Relaxed structures: P6/mmm TaB2(10-12) on Fm-3m ScN(100)

1 cell of TaB2(10-12) on 2 of ScN(100), with [1-210] along [011]; the film is strained by +3.3% and +1.4% in the plane and −0.9% along its normal. The learned potential PET-MAD placed the film on the substrate, for up to three pairs of terminations. DFT then relaxed up to 6 Å on each side of the interface, with the rest of the substrate held and the rest of the film rigid, and the same atoms of each slab alone.

The interface (16 B, 20 N, 20 Sc and 8 Ta atoms), relaxed in r2SCAN+rVV10:
64
Lattice="3.1844 0 0 0 6.3688 0 0 0 46.08" pbc="T T F"
Sc 1.592 1.591 6.807
N 0 3.183 6.78
Sc 1.592 4.775 6.807
N 0 6.367 6.78
Sc 0.003 0 8.98
N 1.591 1.591 8.964
Sc 0.003 3.185 8.98
N 1.591 4.775 8.964
N 0 0 11.199
Sc 1.592 1.592 11.199
N 0 3.184 11.199
Sc 1.592 4.777 11.199
Sc 0 0 13.451
N 1.592 1.592 13.451
Sc 0 3.184 13.451
N 1.592 4.777 13.451
N 0 0 15.703
Sc 1.592 1.592 15.703
N 0 3.184 15.703
Sc 1.592 4.777 15.703
Sc 0 0 17.954
N 1.592 1.592 17.954
Sc 0 3.184 17.954
N 1.592 4.777 17.954
N 0 0 20.206
Sc 1.592 1.592 20.206
N 0 3.184 20.206
Sc 1.592 4.777 20.206
Sc 0 0.003 22.436
Sc 0 3.175 22.438
N 1.592 4.772 22.433
N 1.592 1.585 22.451
Sc 1.592 4.783 24.644
N 0 0.007 24.703
Sc 1.592 1.579 24.687
N 0 3.156 24.688
N 1.592 4.744 26.772
Sc 3.184 3.259 26.862
Sc 0 6.264 26.941
N 1.592 1.592 27.006
Ta 1.592 1.585 29.054
B 1.591 5.634 29.456
B 3.184 6.317 29.657
Ta 3.184 4.01 30.379
B 3.184 1.611 30.823
B 1.591 2.394 31.262
Ta 1.591 6.364 31.75
B 1.591 3.956 32.173
B 3.184 4.726 32.632
Ta 3.183 2.32 33.12
B 3.184 6.265 33.576
B 1.591 0.673 34.034
Ta 1.592 4.633 34.5
B 1.591 2.217 34.946
B 3.184 2.996 35.401
Ta 0 0.603 35.895
B 3.183 4.562 36.324
B 1.591 5.371 36.784
Ta 1.591 2.913 37.2
B 1.59 0.54 37.883
B 3.184 1.3 38.331
Ta 3.184 5.179 38.551
B 0.002 2.901 39.102
B 1.595 3.704 39.353

The strained slab of P6/mmm TaB2(10-12) alone (16 B and 8 Ta atoms), relaxed in r2SCAN+rVV10:
24
Lattice="3.1844 0 0 0 6.3688 0 0 0 24" pbc="T T F"
Ta 1.591 1.45 6.923
B 3.183 6.102 7.086
B 1.591 5.509 7.191
Ta 3.183 3.94 8.132
B 3.183 1.557 8.585
B 1.591 2.341 9.029
Ta 1.591 6.303 9.506
B 1.591 3.899 9.93
B 3.183 4.676 10.373
Ta 3.183 2.259 10.867
B 3.183 6.207 11.323
B 1.591 0.606 11.797
Ta 1.591 4.569 12.255
B 1.59 2.153 12.701
B 3.183 2.932 13.155
Ta 3.183 0.539 13.65
B 3.182 4.498 14.079
B 1.59 5.307 14.538
Ta 1.59 2.849 14.954
B 1.589 0.476 15.638
B 3.183 1.236 16.086
Ta 3.183 5.115 16.306
B 0.001 2.837 16.857
B 1.594 3.64 17.107

The interface (16 B, 20 N, 20 Sc and 8 Ta atoms), relaxed in r2SCAN+rVV10:
64
Lattice="3.1844 0 0 0 6.3688 0 0 0 46.08" pbc="T T F"
Sc 1.592 1.591 7.083
N 0 3.183 7.056
Sc 1.592 4.775 7.083
N 0 6.367 7.056
N 1.591 1.591 9.241
N 1.591 4.775 9.241
Sc 0.003 0 9.257
Sc 0.003 3.185 9.257
N 0 0 11.476
Sc 1.592 1.592 11.476
N 0 3.184 11.476
Sc 1.592 4.777 11.476
Sc 0 0 13.727
N 1.592 1.592 13.727
Sc 0 3.184 13.727
N 1.592 4.777 13.727
N 0 0 15.979
Sc 1.592 1.592 15.979
N 0 3.184 15.979
Sc 1.592 4.777 15.979
Sc 0 0 18.231
N 1.592 1.592 18.231
Sc 0 3.184 18.231
N 1.592 4.777 18.231
N 0 0 20.483
Sc 1.592 1.592 20.483
N 0 3.184 20.483
Sc 1.592 4.777 20.483
Sc 0 0.003 22.708
N 1.592 1.601 22.726
Sc 0 3.179 22.7
N 1.592 4.766 22.733
Sc 1.592 4.735 24.924
N 0 6.362 24.907
Sc 1.592 1.619 24.954
N 0 3.201 25.022
Sc 3.184 6.31 27.009
N 1.592 1.615 27.128
N 1.592 4.782 27.288
Sc 3.184 3.192 27.364
B 1.592 1.26 28.618
B 3.184 0.502 29.092
Ta 1.591 5.268 29.551
B 1.591 2.816 29.959
B 3.184 3.585 30.341
Ta 3.183 1.199 31.102
B 3.183 5.128 31.411
B 1.591 5.93 31.865
Ta 1.591 3.524 32.348
B 1.591 1.116 32.85
B 3.183 1.908 33.322
Ta 3.183 5.851 33.742
B 3.183 3.457 34.221
B 1.591 4.227 34.68
Ta 1.592 1.815 35.156
B 1.591 5.769 35.615
B 3.183 0.186 36.061
Ta 3.183 4.157 36.501
B 3.182 1.742 36.981
B 1.59 2.536 37.425
Ta 1.591 0.116 37.879
B 1.589 4.212 38.751
B 3.182 4.871 38.788
Ta 3.181 2.53 39.107

The strained slab of P6/mmm TaB2(10-12) alone (16 B and 8 Ta atoms), relaxed in r2SCAN+rVV10:
24
Lattice="3.1844 0 0 0 6.3688 0 0 0 24" pbc="T T F"
B 3.18 0.423 6.857
B 1.587 1.212 7.12
Ta 1.587 5.29 7.686
B 1.587 2.801 7.932
B 3.179 3.563 8.38
Ta 3.179 1.2 9.038
B 3.179 5.114 9.426
B 1.587 5.922 9.885
Ta 1.587 3.515 10.38
B 1.587 1.089 10.848
B 3.18 1.883 11.3
Ta 3.179 5.836 11.745
B 3.179 3.422 12.218
B 1.587 4.192 12.677
Ta 1.588 1.78 13.153
B 1.587 5.734 13.612
B 3.179 0.15 14.058
Ta 3.179 4.122 14.498
B 3.178 1.707 14.978
B 1.586 2.5 15.422
Ta 1.587 0.081 15.876
B 1.585 4.176 16.748
B 3.178 4.836 16.785
Ta 3.177 2.494 17.104
